Relaxed structures from a DFT study of one Bi atom on free-standing monolayer 1H-MoS2 with one S vacancy in the upper face

They can include metastable forms and reference structures, such as a clean host or a free molecule. Learned potentials proposed many of the starting structures, and made any amorphous part.

A slab (BiMo27S53, net moment 1 μB), relaxed in r2SCAN+rVV10:
81
Lattice="14.2758 8.2421 0 -14.2758 8.2421 0 0 0 17" pbc="T T F"
S 1.581 2.743 6.625
S 4.754 2.746 6.64
S -1.595 2.766 6.618
S -6.346 5.499 6.62
S -3.179 5.508 6.618
S -0.002 5.497 6.627
S 3.173 5.486 6.633
S 6.347 5.491 6.637
S 9.525 5.5 6.645
S -11.103 8.24 6.619
S -7.933 8.248 6.629
S -1.59 8.249 6.625
S 1.587 8.237 6.625
S 4.762 8.231 6.628
S 7.934 8.238 6.631
S 11.104 8.24 6.639
S -4.762 8.253 6.628
S -6.345 10.996 6.637
S -3.171 10.998 6.635
S -0.004 10.988 6.628
S 3.179 10.976 6.618
S 6.347 10.982 6.62
S 9.513 10.989 6.623
S -1.584 13.745 6.642
S 1.598 13.72 6.614
S 4.763 13.732 6.621
S 14.264 8.238 6.678
Mo -1.599 0.96 8.192
Mo -6.348 3.666 8.177
Mo -3.182 3.679 8.174
Mo -0.019 3.666 8.185
Mo 3.164 3.658 8.192
Mo 6.343 3.662 8.195
Mo -7.93 6.411 8.18
Mo -4.763 6.418 8.179
Mo -1.591 6.418 8.179
Mo 1.585 6.409 8.185
Mo 4.758 6.404 8.19
Mo 7.931 6.41 8.194
Mo 11.107 6.418 8.204
Mo -12.689 9.146 8.166
Mo 3.175 9.15 8.18
Mo -9.521 9.152 8.189
Mo -6.348 9.161 8.189
Mo -3.174 9.164 8.187
Mo 0.001 9.155 8.182
Mo 6.346 9.154 8.184
Mo 9.513 9.162 8.186
Mo -4.758 11.908 8.195
Mo -1.582 11.906 8.191
Mo 1.596 11.892 8.175
Mo 4.762 11.897 8.175
Mo 0.043 14.629 8.187
Mo 3.17 14.637 8.179
S 1.557 2.731 9.739
S -4.765 2.758 9.734
S -6.346 5.496 9.735
S -3.179 5.506 9.735
S -0.006 5.502 9.737
S 3.166 5.492 9.746
S -11.119 8.22 9.739
S -7.933 8.237 9.742
S -4.76 8.245 9.741
S -1.586 8.245 9.739
S 1.587 8.241 9.739
S 4.759 8.239 9.741
S 7.93 8.245 9.745
S -9.522 10.985 9.746
S -3.169 10.992 9.748
S 0.008 10.983 9.738
S 3.18 10.98 9.734
S 6.346 10.989 9.735
S 1.614 13.713 9.748
S 4.764 13.728 9.732
S -1.602 2.782 9.751
S 6.343 5.494 9.75
S 9.516 5.496 9.752
S 11.106 8.255 9.753
S -6.346 10.989 9.75
S -1.568 13.749 9.751
Bi 14.242 8.23 10.386

A slab (BiMo27S53, net moment 1 μB), relaxed in r2SCAN+rVV10:
81
Lattice="14.2758 8.2421 0 -14.2758 8.2421 0 0 0 17" pbc="T T F"
S -4.762 2.772 6.622
S -1.587 2.772 6.637
S 1.578 2.76 6.642
S 4.756 2.772 6.631
S -9.511 5.513 6.619
S -6.338 5.519 6.619
S -3.169 5.519 6.629
S -0.002 5.508 6.643
S 3.165 5.507 6.637
S 6.337 5.514 6.628
S 9.516 5.518 6.632
S -11.085 8.262 6.613
S -7.918 8.266 6.619
S -4.749 8.269 6.628
S -1.583 8.266 6.636
S 1.58 8.259 6.636
S 4.748 8.257 6.628
S 7.917 8.26 6.62
S 11.085 8.261 6.623
S -6.341 11.015 6.628
S -3.165 11.018 6.636
S -0.003 11.015 6.639
S 3.168 11.006 6.626
S 6.341 11.007 6.619
S -1.584 13.768 6.631
S 1.589 13.754 6.616
S -0.006 0.032 6.677
Mo -6.35 3.686 8.175
Mo -3.181 3.689 8.184
Mo -0.01 3.678 8.202
Mo 3.17 3.678 8.194
Mo 6.346 3.684 8.185
Mo -11.094 6.437 8.177
Mo -7.923 6.433 8.174
Mo -4.756 6.435 8.182
Mo -1.588 6.433 8.192
Mo 1.583 6.429 8.195
Mo 4.753 6.428 8.189
Mo 7.922 6.432 8.182
Mo 11.092 6.449 8.19
Mo -12.653 9.148 8.183
Mo -9.503 9.176 8.177
Mo -6.338 9.181 8.182
Mo -3.168 9.185 8.191
Mo 0 9.181 8.194
Mo 3.168 9.177 8.187
Mo 6.336 9.177 8.179
Mo 9.498 9.181 8.175
Mo 12.646 9.179 8.195
Mo -4.758 11.93 8.188
Mo -1.584 11.937 8.195
Mo 1.591 11.929 8.186
Mo 4.759 11.924 8.178
Mo 0.023 14.676 8.168
S 1.577 2.741 9.749
S -4.772 2.771 9.733
S 4.765 2.763 9.74
S -9.508 5.514 9.73
S -6.345 5.516 9.734
S -3.177 5.518 9.744
S 3.17 5.51 9.75
S 6.342 5.514 9.742
S 9.508 5.519 9.741
S -11.074 8.247 9.747
S -7.92 8.26 9.735
S -4.756 8.265 9.742
S -1.587 8.266 9.749
S 1.586 8.264 9.749
S 4.755 8.262 9.742
S 7.918 8.264 9.736
S -6.344 11.01 9.742
S -3.172 11.018 9.748
S 0.004 11.016 9.746
S 3.177 11.012 9.74
S 6.343 11.01 9.734
S -1.58 13.794 9.741
S 1.604 13.774 9.74
S -1.602 2.769 9.754
S -0.004 5.518 9.751
S 11.067 8.266 9.753
Bi -0.018 0.054 10.387

A slab (BiMo27S53, net moment 1 μB), relaxed in r2SCAN+rVV10:
81
Lattice="14.2758 8.2421 0 -14.2758 8.2421 0 0 0 17" pbc="T T F"
Bi -14.258 8.239 5.654
S -1.621 2.765 8.145
S 1.592 13.685 8.145
S 1.591 2.724 8.176
S -6.355 5.486 8.225
S -3.192 5.497 8.217
S -0.009 5.491 8.208
S 3.167 5.476 8.227
S 6.334 5.477 8.235
S -11.113 8.245 8.176
S -7.942 8.234 8.227
S -4.774 8.234 8.235
S -1.6 8.232 8.225
S 1.581 8.225 8.225
S 4.751 8.219 8.235
S 7.914 8.226 8.221
S 11.072 8.233 8.164
S -9.524 10.977 8.23
S -6.358 10.976 8.235
S -3.187 10.97 8.222
S -0.009 10.963 8.214
S 3.171 10.959 8.217
S 6.337 10.97 8.225
S 9.498 10.982 8.214
S -4.772 13.721 8.217
S -1.602 13.702 8.164
S 4.758 13.718 8.208
S -0.024 16.461 8.237
Mo -1.598 0.955 9.664
Mo -0.016 3.627 9.731
Mo -12.727 9.128 9.702
Mo 0.036 14.61 9.664
Mo 3.141 14.644 9.731
Mo -3.158 14.652 9.74
Mo 3.151 3.636 9.773
Mo -3.177 3.653 9.757
Mo -7.946 6.399 9.776
Mo -4.771 6.399 9.785
Mo -1.599 6.395 9.772
Mo 1.576 6.39 9.776
Mo 4.747 6.389 9.791
Mo 7.927 6.398 9.781
Mo -9.544 9.14 9.773
Mo -6.362 9.146 9.791
Mo -3.182 9.148 9.786
Mo -0.008 9.142 9.778
Mo 3.164 9.14 9.785
Mo 6.339 9.141 9.786
Mo 9.515 9.145 9.758
Mo -7.943 11.89 9.791
Mo -4.764 11.895 9.781
Mo -1.591 11.897 9.758
Mo 1.583 11.893 9.757
Mo 4.747 11.889 9.772
Mo 7.921 11.894 9.778
S -1.562 2.691 11.297
S 1.521 2.665 11.296
S -6.361 5.481 11.337
S -3.177 5.471 11.331
S -0.013 5.451 11.31
S 3.15 5.462 11.339
S 6.342 5.481 11.346
S -11.2 8.214 11.296
S -7.963 8.226 11.339
S -4.77 8.231 11.345
S -1.593 8.224 11.336
S 1.574 8.222 11.337
S 4.751 8.225 11.345
S 7.943 8.231 11.334
S 11.177 8.246 11.276
S -9.544 10.965 11.337
S -6.351 10.981 11.346
S -3.168 10.992 11.334
S -0.006 10.989 11.32
S 3.157 10.985 11.331
S 6.334 10.98 11.336
S 9.521 10.972 11.32
S -4.736 13.741 11.319
S 4.722 13.735 11.311
S -1.538 13.786 11.276
S 1.557 13.773 11.297

A slab (BiMo27S53, net moment 1 μB), relaxed in r2SCAN+rVV10:
81
Lattice="14.2758 8.2421 0 -14.2758 8.2421 0 0 0 17" pbc="T T F"
Bi 0.095 0.079 5.656
S -1.613 2.807 8.14
S 1.606 13.718 8.14
S -0.017 0.012 8.236
S -4.77 2.776 8.211
S 1.6 2.761 8.174
S 4.76 2.771 8.229
S -9.508 5.512 8.205
S -6.347 5.522 8.223
S -3.185 5.534 8.214
S 0 5.529 8.205
S 3.176 5.512 8.225
S 6.341 5.512 8.233
S 9.51 5.513 8.215
S -11.105 8.282 8.175
S -7.934 8.27 8.225
S -4.767 8.271 8.232
S -1.592 8.268 8.221
S 1.589 8.261 8.222
S 4.76 8.254 8.233
S 7.921 8.261 8.219
S 11.076 8.265 8.159
S -6.351 11.012 8.233
S -3.181 11.005 8.219
S 0 10.999 8.21
S 3.181 10.993 8.213
S 6.345 11.005 8.222
S -1.601 13.735 8.158
Mo 1.556 0.922 9.702
Mo -1.594 0.993 9.656
Mo -0.007 3.665 9.728
Mo -11.125 6.438 9.728
Mo 11.123 6.445 9.737
Mo 0.042 14.639 9.654
Mo -6.347 3.687 9.774
Mo -3.169 3.691 9.753
Mo 3.159 3.671 9.772
Mo 6.34 3.683 9.79
Mo -7.938 6.435 9.774
Mo -4.763 6.436 9.783
Mo -1.591 6.432 9.769
Mo 1.584 6.426 9.774
Mo 4.755 6.424 9.79
Mo 7.934 6.434 9.779
Mo -9.536 9.177 9.772
Mo -6.354 9.182 9.79
Mo -3.175 9.184 9.784
Mo 0 9.178 9.774
Mo 3.172 9.175 9.782
Mo 6.347 9.177 9.784
Mo 9.523 9.181 9.754
Mo -4.757 11.93 9.779
Mo -1.583 11.933 9.754
Mo 1.592 11.928 9.752
Mo 4.755 11.925 9.769
S -1.553 2.726 11.291
S 1.528 2.702 11.295
S -4.746 2.766 11.316
S 4.739 2.759 11.336
S -9.545 5.528 11.308
S -6.353 5.517 11.335
S -3.169 5.507 11.328
S -0.005 5.488 11.308
S 3.157 5.498 11.337
S 6.349 5.517 11.344
S 9.547 5.535 11.317
S -11.192 8.249 11.295
S -7.955 8.261 11.337
S -4.762 8.267 11.343
S -1.584 8.261 11.333
S 1.582 8.258 11.334
S 4.759 8.261 11.342
S 7.952 8.268 11.332
S 11.186 8.283 11.272
S -6.343 11.016 11.344
S -3.16 11.028 11.331
S 0.003 11.025 11.316
S 3.165 11.02 11.328
S 6.342 11.016 11.333
S -1.53 13.821 11.272
S 1.564 13.809 11.29
